Relaxed structures from a DFT study of the aqueous cleavage of the B-O bond of BF2-OSi(OH)3 (a cluster model of borosilicate glass) by H3PO4; 3 further explicit waters

They can include metastable forms and fragments. Learned potentials proposed many of the starting structures.

The reactants' complex (1 B, 2 F, 12 H, 11 O, 1 P and 1 Si atoms, singlet), relaxed in B3LYP-D4 in a continuum of water:
28
pbc="F F F"
O -1.549 1.334 -2.04
Si -0.859 1.926 -0.698
O 0.746 1.634 -0.644
O -1.142 3.52 -0.558
O -1.606 1.244 0.605
B -1.414 0.882 1.877
F -2.362 0.203 2.531
F -0.345 1.248 2.593
O 2.163 -0.881 1.738
P 1.219 -1.544 0.693
O -0.221 -1.45 1.282
O 1.539 -3.094 0.757
O 1.356 -0.977 -0.685
O 2.551 1.639 1.466
O -0.754 -1.219 -2.42
O -2.132 -2.121 -0.251
H -1.31 0.406 -2.3
H 1.034 0.689 -0.768
H -0.839 4.122 -1.254
H 2.342 0.129 1.631
H -1.003 -1.739 0.665
H 2.388 -3.359 0.36
H 1.934 1.851 0.729
H 3.438 1.839 1.126
H 0.105 -1.243 -1.933
H -0.606 -1.646 -3.277
H -2.892 -1.539 -0.09
H -1.779 -1.853 -1.135

The products' complex (1 B, 2 F, 12 H, 11 O, 1 P and 1 Si atoms, singlet), relaxed in B3LYP-D4 in a continuum of water:
28
pbc="F F F"
O 2.543 0.357 0.719
Si 2.002 1.582 -0.247
O 0.919 0.905 -1.262
O 3.336 2.189 -0.958
O 1.268 2.795 0.553
B -1.759 0.936 0.748
F -1.448 2.246 1.163
F -3.059 0.59 1.083
O -0.758 -2.209 0.143
P -0.444 -1.463 1.391
O -1.242 -2.136 2.576
O 1.059 -1.528 1.828
O -0.767 0.055 1.364
O -1.643 0.915 -0.751
O 1.045 -1.616 -1.882
O -2.497 -1.262 -1.695
H 1.654 -0.835 1.41
H 1.03 -0.056 -1.563
H 3.286 3.036 -1.427
H -3.433 -1.428 -1.503
H -1.124 -1.727 3.453
H -1.985 -1.796 -1.038
H -0.677 0.969 -1.041
H -2.054 0.062 -1.19
H 0.657 -1.813 -2.748
H 0.391 -1.943 -1.221
H 0.348 2.687 0.859
H 3.354 0.487 1.236

An intermediate (1 B, 2 F, 12 H, 11 O, 1 P and 1 Si atoms, singlet), relaxed in B3LYP-D4 in a continuum of water:
28
pbc="F F F"
O 1.541 0.945 0.787
Si 1.99 0.179 -0.605
O 1.916 -1.439 -0.417
O 3.547 0.608 -0.853
O 1.066 0.734 -1.808
B -0.303 0.622 -2.211
F -0.551 -0.628 -2.857
F -0.64 1.668 -3.092
O -0.492 2.536 0.428
P -1.711 1.637 0.015
O -1.246 0.624 -1.049
O -2.749 2.655 -0.602
O -2.376 0.927 1.148
O 0.844 -0.726 2.812
O -0.65 -2.423 -0.648
O -1.402 -1.376 1.617
H 1.356 0.38 1.579
H 1.038 -1.882 -0.478
H 3.986 0.313 -1.665
H 0.343 2.002 0.632
H -0.888 -1.955 -1.474
H -2.428 3.18 -1.357
H 0.714 -0.333 3.691
H 1.47 -1.458 2.943
H -1.16 -1.789 0.721
H -0.838 -3.363 -0.799
H -1.84 -0.457 1.435
H -0.537 -1.184 2.105

An intermediate (1 B, 2 F, 12 H, 11 O, 1 P and 1 Si atoms, singlet), relaxed in B3LYP-D4 in a continuum of water:
28
pbc="F F F"
O -0.807 2.497 -0.097
Si 0.61 1.951 -0.647
O 0.632 1.328 -2.135
O 1.744 3.104 -0.619
O 1.038 0.654 0.381
B 0.809 0.51 1.894
F 1.603 -0.556 2.301
F 1.193 1.704 2.496
O -2.895 -0.624 2.474
P -1.723 -0.508 1.422
O -2.225 0.23 0.226
O -1.24 -1.956 1.147
O -0.599 0.274 2.173
O 2.402 -1.204 -0.644
O -1.38 -0.45 -2.284
O -0.073 -2.482 -1.005
H -1.498 1.799 0.043
H -0.085 0.67 -2.342
H 1.889 3.627 0.185
H -2.678 -1.067 3.313
H 1.628 -0.103 -0.03
H 0.848 -2.153 -0.93
H 2.892 -0.938 -1.44
H 3.062 -1.58 -0.037
H -1.872 -0.23 -1.456
H -2.031 -0.469 -3.002
H -0.732 -2.168 0.245
H -0.512 -1.859 -1.632

A reactant or product on its own (1 B, 2 F, 2 H, 4 O and 1 P atoms, singlet), relaxed in B3LYP-D4 in a continuum of water:
10
pbc="F F F"
O 1.778 0.716 0.535
P 0.561 0.622 -0.275
O -0.143 1.959 -0.696
O 0.807 -0.118 -1.634
O -0.625 -0.173 0.465
B -0.665 -1.388 1.069
F 0.365 -2.223 1.061
F -1.777 -1.758 1.688
H -0.346 2.587 0.022
H 0.045 -0.224 -2.234
